Relaxed structures: AgZn2AlTe4

In AgZn2AlTe4, one Ag atom in 4 was replaced by Pt or Hg. All runs used one cell of 32 atoms, in which the atoms and the lattice relaxed.

Pt substituting for Ag in AgZn2AlTe4 (I-42m), 1 in 4, relaxed in r2SCAN (VASP):
{"group": "I-4m2", "cell": {"a": 8.721, "c": 24.62}, "sites": [["Ag", "2b", 0, 0, 0.5], ["Ag", "2c", 0, 0.5, 0.25], ["Ag", "2d", 0, 0.5, 0.75], ["Al", "4e", 0, 0, 0.2511], ["Al", "4f", 0, 0.5, 0.5006], ["Pt", "2a", 0, 0, 0], ["Te", "8i", 0, 0.2398, 0.8136], ["Te", "8i", 0, 0.2422, 0.3149], ["Te", "8i", 0, 0.2484, 0.0614], ["Te", "8i", 0, 0.2592, 0.5642], ["Zn", "16j", 0.2476, 0.2481, 0.1245]]}

Pt substituting for Ag in AgZn2AlTe4 (I-42m), 1 in 4, relaxed in PBEsol (VASP):
{"group": "I-4m2", "cell": {"a": 8.649, "c": 24.516}, "sites": [["Ag", "2b", 0, 0, 0.5], ["Ag", "2c", 0, 0.5, 0.25], ["Ag", "2d", 0, 0.5, 0.75], ["Al", "4e", 0, 0, 0.2508], ["Al", "4f", 0, 0.5, 0.5004], ["Pt", "2a", 0, 0, 0], ["Te", "8i", 0, 0.2426, 0.8137], ["Te", "8i", 0, 0.2445, 0.3146], ["Te", "8i", 0, 0.2465, 0.0617], ["Te", "8i", 0, 0.2566, 0.5641], ["Zn", "16j", 0.248, 0.2487, 0.1246]]}

Hg substituting for Ag in AgZn2AlTe4 (I-42m), 1 in 4, relaxed in r2SCAN (VASP):
{"group": "I-4m2", "cell": {"a": 8.877, "c": 24.443}, "sites": [["Ag", "2b", 0, 0, 0.5], ["Ag", "2c", 0, 0.5, 0.25], ["Ag", "2d", 0, 0.5, 0.75], ["Al", "4e", 0, 0, 0.2485], ["Al", "4f", 0, 0.5, 0.0001], ["Hg", "2a", 0, 0, 0], ["Te", "8i", 0, 0.2383, 0.3126], ["Te", "8i", 0, 0.2412, 0.8145], ["Te", "8i", 0, 0.2597, 0.5635], ["Te", "8i", 0, 0.2712, 0.0677], ["Zn", "16j", 0.2459, 0.2482, 0.6261]]}

Hg substituting for Ag in AgZn2AlTe4 (I-42m), 1 in 4, relaxed in PBEsol (VASP):
{"group": "I-4m2", "cell": {"a": 8.791, "c": 24.353}, "sites": [["Ag", "2b", 0, 0, 0.5], ["Ag", "2c", 0, 0.5, 0.25], ["Ag", "2d", 0, 0.5, 0.75], ["Al", "4e", 0, 0, 0.249], ["Al", "4f", 0, 0.5, 0.5006], ["Hg", "2a", 0, 0, 0], ["Te", "8i", 0, 0.2419, 0.3128], ["Te", "8i", 0, 0.2438, 0.8141], ["Te", "8i", 0, 0.2564, 0.5636], ["Te", "8i", 0, 0.2675, 0.0672], ["Zn", "16j", 0.2457, 0.249, 0.6263]]}
